Relaxed structures from a DFT study of MoH2Cp adsorbed on Si-terminated Mo5Si3(110)

They can include metastable forms and reference structures, such as a clean host or a free molecule. Learned potentials proposed many of the starting structures, and made any amorphous part.

A slab (C5H7Mo31Si24), relaxed in rev-vdW-DF2 with the first 21 atoms held:
67
Lattice="10.0396 0 0 -0.743 10.012 0 0 0 25" pbc="T T F"
Si 9.141 0.834 6
Si 7.344 2.503 6
Si 5.547 4.172 6
Si 3.75 5.84 6
Si 1.953 7.509 6
Si 0.156 9.178 6
Mo 6.842 0.161 7.01
Mo 1.4 1.508 7.01
Mo 3.248 3.498 7.01
Mo 7.846 4.845 7.01
Mo -0.346 6.835 7.01
Mo 4.251 8.183 7.01
Si 4.121 0.834 7.129
Si 0.527 4.172 7.129
Si 6.973 7.509 7.129
Mo 8.93 2.409 8.058
Mo 5.758 2.597 8.058
Mo 5.335 5.746 8.058
Mo 2.164 5.935 8.058
Mo 1.741 9.083 8.058
Mo 8.61 9.272 8.058
Mo 5.001 0.017 9.428
Si 0.769 0.821 9.376
Si 7.475 0.821 9.386
Mo 3.241 1.653 9.418
Mo 1.407 3.351 9.426
Si 3.867 4.169 9.38
Si 7.21 4.176 9.361
Mo -0.349 4.991 9.426
Mo 7.861 6.691 9.417
Si 0.267 7.525 9.389
Si 3.622 7.509 9.376
Mo 6.088 8.331 9.44
Mo 8.936 2.446 10.706
Mo 5.764 2.555 10.731
Mo 5.339 5.751 10.729
Mo 2.13 5.926 10.735
Mo 1.764 9.094 10.74
Mo 8.598 9.299 10.783
Mo 1.45 1.537 11.713
Mo 3.262 3.51 11.739
Mo 7.875 4.816 11.691
Mo -0.35 6.814 11.742
Mo 4.225 8.208 11.729
Mo 6.775 0.145 11.763
Si 4.113 0.849 11.841
Si 6.992 7.428 11.791
Si 0.534 4.175 11.851
Si 5.556 4.163 12.748
Si 9.249 0.948 12.755
Si 7.347 2.508 12.79
Si 3.759 5.848 12.766
Si 1.953 7.498 12.795
Si 0.212 9.22 12.826
H 6.31 9.328 13.511
Mo 7.98 8.591 13.754
H 8.898 0.289 14.257
H 9.092 5.921 14.73
H 6.388 6.154 14.653
C 7.086 6.892 15.046
C 8.515 6.773 15.077
C 9.04 7.945 15.71
C 6.736 8.126 15.669
H 5.728 8.513 15.795
H 0.05 8.149 15.906
C 7.936 8.773 16.079
H 8.001 9.732 16.585

A slab (C5H7Mo31Si24), relaxed in rev-vdW-DF2 with the first 21 atoms held:
67
Lattice="10.0396 0 0 -0.743 10.012 0 0 0 25" pbc="T T F"
Si 9.141 0.834 6
Si 7.344 2.503 6
Si 5.547 4.172 6
Si 3.75 5.84 6
Si 1.953 7.509 6
Si 0.156 9.178 6
Mo 6.842 0.161 7.01
Mo 1.4 1.508 7.01
Mo 3.248 3.498 7.01
Mo 7.846 4.845 7.01
Mo -0.346 6.835 7.01
Mo 4.251 8.183 7.01
Si 4.121 0.834 7.129
Si 0.527 4.172 7.129
Si 6.973 7.509 7.129
Mo 8.93 2.409 8.058
Mo 5.758 2.597 8.058
Mo 5.335 5.746 8.058
Mo 2.164 5.935 8.058
Mo 1.741 9.083 8.058
Mo 8.61 9.272 8.058
Mo 4.997 0.017 9.426
Si 0.785 0.845 9.379
Si 7.466 0.839 9.373
Mo 3.243 1.658 9.424
Mo 1.413 3.357 9.424
Si 3.888 4.188 9.381
Si 7.205 4.183 9.385
Mo -0.353 4.984 9.426
Mo 7.86 6.684 9.425
Si 0.285 7.507 9.373
Si 3.638 7.495 9.385
Mo 6.084 8.333 9.424
Mo 8.929 2.447 10.739
Mo 5.754 2.571 10.739
Mo 2.138 5.929 10.739
Mo 1.78 9.085 10.739
Mo 8.616 9.279 10.722
Mo 5.341 5.752 10.786
Mo 6.813 0.196 11.725
Mo 1.386 1.492 11.746
Mo 3.217 3.465 11.716
Mo -0.309 6.808 11.726
Si 7.021 7.562 11.745
Si 4.103 0.844 11.841
Si 0.538 4.154 11.841
Mo 7.895 4.835 11.751
Mo 4.238 8.231 11.751
Si 9.132 0.829 12.764
Si 7.346 2.499 12.813
Si 5.471 4.108 12.819
Si 3.692 5.761 12.82
Si 1.949 7.51 12.814
Si 0.152 9.168 12.764
H 7.677 5.779 13.379
H 5.197 8.081 13.379
Mo 5.962 6.418 13.697
H 7.762 8.273 15.302
C 7.013 7.504 15.476
H 8.225 5.618 15.573
C 7.254 6.104 15.615
C 5.607 7.71 15.608
H 5.098 8.669 15.563
C 6.003 5.445 15.82
C 4.979 6.443 15.815
H 5.862 4.381 15.989
H 3.918 6.276 15.979

A slab (C5H7Mo31Si24), relaxed in rev-vdW-DF2 with the first 21 atoms held:
67
Lattice="10.0396 0 0 -0.743 10.012 0 0 0 25" pbc="T T F"
Si 9.141 0.834 6
Si 7.344 2.503 6
Si 5.547 4.172 6
Si 3.75 5.84 6
Si 1.953 7.509 6
Si 0.156 9.178 6
Mo 6.842 0.161 7.01
Mo 1.4 1.508 7.01
Mo 3.248 3.498 7.01
Mo 7.846 4.845 7.01
Mo -0.346 6.835 7.01
Mo 4.251 8.183 7.01
Si 4.121 0.834 7.129
Si 0.527 4.172 7.129
Si 6.973 7.509 7.129
Mo 8.93 2.409 8.058
Mo 5.758 2.597 8.058
Mo 5.335 5.746 8.058
Mo 2.164 5.935 8.058
Mo 1.741 9.083 8.058
Mo 8.61 9.272 8.058
Mo 5.009 0.012 9.428
Si 0.771 0.831 9.369
Si 7.459 0.842 9.389
Mo 3.233 1.659 9.406
Mo 1.405 3.358 9.428
Si 3.887 4.158 9.387
Si 7.208 4.159 9.375
Mo -0.358 4.99 9.425
Mo 7.855 6.691 9.422
Si 0.275 7.508 9.384
Si 3.624 7.51 9.373
Mo 6.096 8.327 9.428
Mo 8.958 2.424 10.733
Mo 5.34 5.773 10.726
Mo 2.155 5.904 10.731
Mo 1.752 9.094 10.733
Mo 8.571 9.275 10.74
Mo 5.771 2.58 10.774
Mo 1.377 1.546 11.708
Mo 3.2 3.496 11.744
Mo 7.88 4.888 11.706
Mo -0.328 6.861 11.747
Mo 4.285 8.157 11.722
Mo 6.839 0.097 11.768
Si 4.053 0.868 11.756
Si 6.991 7.501 11.843
Si 0.521 4.189 11.858
Si 9.151 0.84 12.8
Si 7.425 2.59 12.81
Si 5.592 4.21 12.762
Si 3.745 5.834 12.787
Si 1.97 7.524 12.762
Si 0.164 9.197 12.761
H 3.981 0.746 13.45
H 6.087 0.369 13.553
Mo 5.2 1.952 13.8
H 2.988 3.198 15.458
C 3.937 2.686 15.592
H 3.338 0.528 15.734
C 4.124 1.28 15.745
C 5.229 3.306 15.668
H 5.421 4.375 15.663
C 5.519 1.027 15.903
C 6.207 2.276 15.863
H 5.978 0.05 16.026
H 7.275 2.421 15.998

A slab (C5H7Mo31Si24), relaxed in rev-vdW-DF2 with the first 21 atoms held:
67
Lattice="10.0396 0 0 -0.743 10.012 0 0 0 25" pbc="T T F"
Si 9.141 0.834 6
Si 7.344 2.503 6
Si 5.547 4.172 6
Si 3.75 5.84 6
Si 1.953 7.509 6
Si 0.156 9.178 6
Mo 6.842 0.161 7.01
Mo 1.4 1.508 7.01
Mo 3.248 3.498 7.01
Mo 7.846 4.845 7.01
Mo -0.346 6.835 7.01
Mo 4.251 8.183 7.01
Si 4.121 0.834 7.129
Si 0.527 4.172 7.129
Si 6.973 7.509 7.129
Mo 8.93 2.409 8.058
Mo 5.758 2.597 8.058
Mo 5.335 5.746 8.058
Mo 2.164 5.935 8.058
Mo 1.741 9.083 8.058
Mo 8.61 9.272 8.058
Mo 4.997 0.017 9.426
Si 0.785 0.845 9.379
Si 7.466 0.839 9.373
Mo 3.244 1.658 9.424
Mo 1.413 3.357 9.424
Si 3.888 4.188 9.381
Si 7.205 4.183 9.385
Mo -0.353 4.984 9.426
Mo 7.86 6.684 9.424
Si 0.284 7.508 9.373
Si 3.638 7.495 9.385
Mo 6.084 8.333 9.424
Mo 8.929 2.447 10.738
Mo 5.754 2.571 10.739
Mo 2.138 5.929 10.739
Mo 1.78 9.086 10.739
Mo 8.616 9.279 10.722
Mo 5.341 5.752 10.786
Mo 6.813 0.196 11.725
Mo 1.385 1.492 11.747
Mo 3.217 3.465 11.716
Mo -0.309 6.808 11.726
Si 7.021 7.562 11.744
Si 4.103 0.844 11.842
Si 0.538 4.153 11.842
Mo 7.895 4.835 11.75
Mo 4.238 8.231 11.75
Si 9.132 0.83 12.764
Si 7.345 2.5 12.813
Si 5.471 4.108 12.82
Si 3.692 5.761 12.82
Si 1.949 7.51 12.813
Si 0.152 9.168 12.764
H 7.679 5.781 13.376
H 5.199 8.084 13.378
Mo 5.962 6.419 13.696
H 7.766 8.273 15.298
C 7.015 7.505 15.473
H 8.226 5.618 15.57
C 7.255 6.104 15.613
C 5.609 7.713 15.606
H 5.101 8.673 15.559
C 6.004 5.447 15.82
C 4.981 6.446 15.814
H 5.862 4.384 15.99
H 3.92 6.28 15.978

A slab (C5H7Mo31Si24), relaxed in rev-vdW-DF2 with the first 21 atoms held:
67
Lattice="10.0396 0 0 -0.743 10.012 0 0 0 25" pbc="T T F"
Si 9.141 0.834 6
Si 7.344 2.503 6
Si 5.547 4.172 6
Si 3.75 5.84 6
Si 1.953 7.509 6
Si 0.156 9.178 6
Mo 6.842 0.161 7.01
Mo 1.4 1.508 7.01
Mo 3.248 3.498 7.01
Mo 7.846 4.845 7.01
Mo -0.346 6.835 7.01
Mo 4.251 8.183 7.01
Si 4.121 0.834 7.129
Si 0.527 4.172 7.129
Si 6.973 7.509 7.129
Mo 8.93 2.409 8.058
Mo 5.758 2.597 8.058
Mo 5.335 5.746 8.058
Mo 2.164 5.935 8.058
Mo 1.741 9.083 8.058
Mo 8.61 9.272 8.058
Si 3.883 4.17 9.343
Mo 5.022 0.016 9.423
Si 0.788 0.846 9.409
Si 7.473 0.846 9.38
Mo 1.419 3.352 9.445
Si 7.21 4.151 9.396
Mo -0.36 4.986 9.432
Mo 7.854 6.681 9.428
Si 0.27 7.508 9.371
Si 3.647 7.5 9.357
Mo 6.106 8.326 9.424
Mo 3.252 1.659 9.469
Mo 8.983 2.408 10.72
Mo 5.341 5.722 10.739
Mo 2.147 5.962 10.72
Mo 1.74 9.091 10.71
Mo 8.609 9.265 10.746
Mo 5.723 2.581 10.793
Mo 6.894 0.149 11.716
Mo 3.204 3.62 11.736
Mo -0.378 6.813 11.727
Mo 4.28 8.17 11.679
Si 4.171 0.676 11.834
Si 0.502 4.196 11.822
Mo 7.836 4.845 11.751
Si 6.973 7.497 11.838
Mo 1.454 1.475 11.888
Si 7.391 2.515 12.737
Si 1.956 7.521 12.736
Si 9.159 0.855 12.803
Si 3.79 5.941 12.788
Si 0.168 9.136 12.766
Si 5.534 4.145 12.899
H 2.265 1.594 13.579
H 2.865 3.543 13.618
Mo 4.017 2.171 13.783
H 6.291 0.33 14.869
H 3.03 9.355 14.872
C 4.072 0.335 15.207
C 5.4 0.853 15.209
C 5.357 2.176 15.736
C 3.212 1.331 15.776
H 2.142 1.232 15.938
H 6.208 2.841 15.866
C 4.008 2.468 16.095
H 3.648 3.402 16.519
